Relaxed structures from a DFT study of H2S adsorbed on bare RuO2(110)

They can include metastable forms and reference structures, such as a clean host or a free molecule. Learned potentials proposed many of the starting structures, and made any amorphous part.

A slab (2 H, 72 O, 36 Ru and 1 S atoms, net moment 7.4 μB), relaxed in vdW-DF2 with the first 36 atoms held:
111
Lattice="11.6063 0 0 -4.2956 10.7821 0 0 0 26.8164" pbc="T T F"
O 0 0 5.157
O 8.956 1.797 5.157
O 6.306 3.593 5.157
O 3.655 5.391 5.157
O 1.006 7.188 5.157
O -1.644 8.985 5.157
O 2.441 0.748 6.425
Ru 4.477 0.898 6.425
Ru 10.28 0.898 6.425
O 6.514 1.049 6.425
O -0.208 2.545 6.425
Ru 1.828 2.695 6.425
Ru 7.63 2.695 6.425
O 3.865 2.846 6.425
O 8.747 4.342 6.425
Ru -0.822 4.493 6.425
Ru 4.981 4.493 6.425
O 1.214 4.642 6.425
O 6.097 6.139 6.425
Ru 2.331 6.29 6.425
Ru 8.134 6.29 6.425
O -1.436 6.44 6.425
O 3.447 7.936 6.425
Ru -0.32 8.086 6.425
Ru 5.483 8.086 6.425
O 7.519 8.237 6.425
O 0.797 9.732 6.425
Ru -2.969 9.883 6.425
Ru 2.833 9.883 6.425
O 4.869 10.034 6.425
O 0 0 7.691
O 8.956 1.797 7.691
O 6.306 3.593 7.691
O 3.655 5.391 7.691
O 1.006 7.188 7.691
O -1.644 8.985 7.691
O 4.476 0.895 8.369
O 1.827 2.693 8.367
O -0.822 4.493 8.37
O 8.135 6.291 8.374
O 5.484 8.087 8.37
O 2.831 9.882 8.367
Ru 3.151 1.795 9.621
Ru 0.501 3.594 9.613
Ru 9.441 5.405 9.636
Ru 6.827 7.175 9.635
Ru 4.159 8.983 9.612
Ru 1.507 10.779 9.621
Ru 11.604 -0.001 9.697
O 2.032 0.144 9.68
O 6.921 1.65 9.671
Ru 8.954 1.798 9.697
O -0.619 1.944 9.668
O 4.272 3.446 9.67
Ru 6.305 3.593 9.7
O 8.336 3.744 9.673
O 1.623 5.242 9.669
Ru 3.658 5.389 9.697
O 5.693 5.535 9.672
O -1.031 7.044 9.68
Ru 1.006 7.185 9.698
O 3.04 7.332 9.668
O 7.931 8.836 9.68
Ru -1.645 8.984 9.711
O 0.388 9.129 9.68
O 5.275 10.636 9.668
O 4.477 0.897 10.885
O 1.826 2.692 10.888
O -0.827 4.499 10.87
O 8.132 6.289 10.926
O 5.491 8.083 10.869
O 2.831 9.88 10.888
O 11.581 0.011 11.679
O 8.949 1.799 11.672
O 6.305 3.595 11.675
O 3.661 5.386 11.674
O 1.026 7.168 11.68
O -1.644 8.984 11.697
Ru 4.474 0.892 12.801
Ru 1.827 2.687 12.811
Ru -0.821 4.494 12.783
Ru 5.484 8.089 12.781
Ru 2.825 9.881 12.811
O 2.45 0.753 12.949
O 7.497 8.241 12.944
O 0.798 9.743 12.949
Ru 10.262 0.907 13.043
O 6.493 1.02 12.973
O -0.196 2.575 12.968
Ru 7.634 2.701 13.024
O 3.845 2.814 12.973
O 8.784 4.352 12.957
Ru 4.983 4.496 13.029
O 1.195 4.61 12.973
O 6.093 6.18 12.978
Ru 2.347 6.274 13.044
Ru 8.135 6.295 12.987
O -1.42 6.42 12.954
O 3.47 7.959 12.971
Ru -0.29 8.062 12.986
Ru -3.004 9.902 12.984
O 4.847 10.003 12.971
O 11.59 0.031 14.124
O 6.307 3.596 14.131
O 1.043 7.186 14.123
O 8.946 1.783 14.166
O 3.647 5.376 14.173
O -1.624 9.016 14.332
H -2.024 8.425 15.003
S 8.218 6.287 15.357
H 7.02 6.854 15.64

A slab (2 H, 72 O, 36 Ru and 1 S atoms, net moment 6.3 μB), relaxed in RPBE with the first 36 atoms held:
111
Lattice="11.4398 0 0 -4.234 10.6274 0 0 0 26.4316" pbc="T T F"
O 0 0 5.083
O 8.827 1.771 5.083
O 6.216 3.542 5.083
O 3.603 5.314 5.083
O 0.991 7.085 5.083
O -1.621 8.856 5.083
O 2.406 0.737 6.332
Ru 4.413 0.885 6.332
Ru 10.133 0.885 6.332
O 6.421 1.034 6.332
O -0.205 2.508 6.332
Ru 1.801 2.656 6.332
Ru 7.521 2.656 6.332
O 3.809 2.805 6.332
O 8.622 4.28 6.332
Ru -0.81 4.428 6.332
Ru 4.909 4.428 6.332
O 1.196 4.576 6.332
O 6.009 6.051 6.332
Ru 2.297 6.199 6.332
Ru 8.017 6.199 6.332
O -1.415 6.348 6.332
O 3.398 7.822 6.332
Ru -0.315 7.97 6.332
Ru 5.404 7.97 6.332
O 7.411 8.119 6.332
O 0.786 9.593 6.332
Ru -2.927 9.741 6.332
Ru 2.793 9.741 6.332
O 4.799 9.889 6.332
O 0 0 7.581
O 8.827 1.771 7.581
O 6.216 3.542 7.581
O 3.603 5.314 7.581
O 0.991 7.085 7.581
O -1.621 8.856 7.581
O 4.412 0.883 8.246
O 1.801 2.656 8.245
O -0.812 4.429 8.249
O 5.406 7.97 8.249
O 2.792 9.741 8.245
O 8.018 6.201 8.253
O 2.002 0.139 9.541
O 6.825 1.631 9.536
Ru 3.106 1.771 9.479
O -0.611 1.911 9.533
O 4.214 3.401 9.536
Ru 0.494 3.543 9.472
O 8.214 3.686 9.538
O 1.601 5.173 9.535
Ru 9.304 5.328 9.497
O 5.609 5.452 9.537
O -1.014 6.946 9.543
Ru 6.73 7.071 9.496
O 2.992 7.224 9.533
O 7.82 8.712 9.543
Ru 4.1 8.855 9.472
O 0.38 8.996 9.541
O 5.204 10.486 9.535
Ru 1.487 10.625 9.479
Ru 8.826 1.772 9.561
Ru 6.215 3.542 9.568
Ru 3.604 5.313 9.562
Ru 0.991 7.084 9.568
Ru -1.621 8.856 9.57
Ru -4.234 10.626 9.567
O 4.414 0.886 10.723
O 1.8 2.653 10.727
O -0.816 4.434 10.711
O 5.413 7.966 10.71
O 2.789 9.738 10.727
O 8.014 6.197 10.77
O 11.42 0.011 11.526
O 8.826 1.774 11.513
O 6.216 3.546 11.519
O 3.607 5.314 11.515
O 1.01 7.07 11.527
O -1.62 8.856 11.528
Ru 4.412 0.884 12.609
Ru 1.802 2.649 12.62
Ru -0.81 4.431 12.594
Ru 5.407 7.973 12.593
Ru 2.784 9.74 12.62
O 2.425 0.747 12.773
O 6.4 1.004 12.787
O -0.191 2.543 12.787
Ru 7.529 2.662 12.845
O 3.788 2.774 12.787
O 8.66 4.295 12.785
O 1.176 4.541 12.788
O 6.01 6.095 12.805
Ru 8.02 6.207 12.817
O -1.405 6.325 12.775
O 3.423 7.849 12.791
Ru -0.299 7.955 12.818
O 7.389 8.117 12.765
O 0.787 9.615 12.773
Ru -2.946 9.75 12.816
O 4.775 9.857 12.787
Ru 10.116 0.895 12.858
Ru 4.909 4.436 12.85
Ru 2.313 6.185 12.859
O -0.003 0.026 13.905
O 6.214 3.541 13.921
O 1.018 7.094 13.906
O 8.819 1.752 13.973
O 3.589 5.3 13.98
O -1.607 8.876 14.178
H -2.054 8.207 14.748
S 8.146 6.229 15.163
H 6.955 6.799 15.478

A slab (72 O and 36 Ru atoms, net moment 3.4 μB), relaxed in rev-vdW-DF2 with the first 36 atoms held:
108
Lattice="11.316 0 0 -4.1882 10.5124 0 0 0 26.1456" pbc="T T F"
O 0 0 5.028
O 8.732 1.752 5.028
O 6.148 3.503 5.028
O 3.564 5.256 5.028
O 0.981 7.008 5.028
O -1.603 8.76 5.028
O 2.38 0.729 6.264
Ru 4.365 0.876 6.264
Ru 10.023 0.876 6.264
O 6.351 1.023 6.264
O -0.203 2.481 6.264
Ru 1.782 2.628 6.264
Ru 7.439 2.628 6.264
O 3.768 2.775 6.264
O 8.528 4.234 6.264
Ru -0.802 4.38 6.264
Ru 4.856 4.38 6.264
O 1.184 4.526 6.264
O 5.944 5.985 6.264
Ru 2.273 6.132 6.264
Ru 7.93 6.132 6.264
O -1.4 6.279 6.264
O 3.361 7.737 6.264
Ru -0.312 7.884 6.264
Ru 5.346 7.884 6.264
O 7.331 8.031 6.264
O 0.777 9.489 6.264
Ru -2.895 9.636 6.264
Ru 2.762 9.636 6.264
O 4.747 9.783 6.264
O 0 0 7.499
O 8.732 1.752 7.499
O 6.148 3.503 7.499
O 3.564 5.256 7.499
O 0.981 7.008 7.499
O -1.603 8.76 7.499
O 4.367 0.877 8.158
O 1.784 2.629 8.158
O -0.801 4.382 8.158
O 7.931 6.134 8.158
O 5.348 7.885 8.158
O 2.763 9.638 8.158
Ru 5.66 0.002 9.373
O 1.982 0.141 9.431
O 6.753 1.615 9.431
Ru 3.076 1.754 9.374
O -0.602 1.893 9.429
O 4.17 3.367 9.433
Ru 0.492 3.506 9.373
O 8.13 3.646 9.429
O 1.585 5.119 9.431
Ru -2.092 5.258 9.373
O 5.546 5.397 9.431
O -0.999 6.871 9.431
Ru 6.64 7.01 9.374
O 2.962 7.149 9.43
O 7.734 8.624 9.432
Ru 4.056 8.762 9.373
O 0.378 8.902 9.43
O 5.149 10.375 9.431
Ru 0.001 0.002 9.458
Ru 8.734 1.754 9.456
Ru 6.15 3.506 9.458
Ru 3.565 5.258 9.459
Ru 0.982 7.01 9.456
Ru -1.602 8.762 9.459
O 4.368 0.878 10.601
O 1.784 2.631 10.601
O -0.8 4.383 10.601
O 7.932 6.135 10.601
O 5.348 7.887 10.601
O 2.764 9.639 10.601
O 0.005 0.003 11.391
O 8.735 1.756 11.388
O 6.149 3.51 11.391
O 3.568 5.259 11.392
O 0.983 7.012 11.388
O -1.602 8.765 11.392
Ru 4.37 0.88 12.479
Ru 1.785 2.633 12.479
Ru -0.799 4.385 12.477
Ru 7.934 6.137 12.479
Ru 5.349 7.889 12.479
Ru 2.765 9.641 12.477
O 2.4 0.758 12.627
O 6.34 1.003 12.625
O -0.185 2.51 12.626
O 3.755 2.755 12.626
O 8.548 4.261 12.626
O 1.17 4.508 12.627
O 5.964 6.014 12.627
O -1.412 6.259 12.627
O 3.379 7.766 12.628
O 7.318 8.012 12.626
O 0.797 9.517 12.628
O 4.734 9.764 12.625
Ru 10.024 0.883 12.702
Ru 7.447 2.63 12.702
Ru 4.861 4.384 12.697
Ru 2.272 6.139 12.704
Ru -0.305 7.886 12.703
Ru -2.894 9.642 12.697
O 0 0.006 13.79
O 8.735 1.756 13.806
O 6.154 3.506 13.79
O 3.565 5.262 13.784
O 0.983 7.013 13.808
O -1.599 8.763 13.784
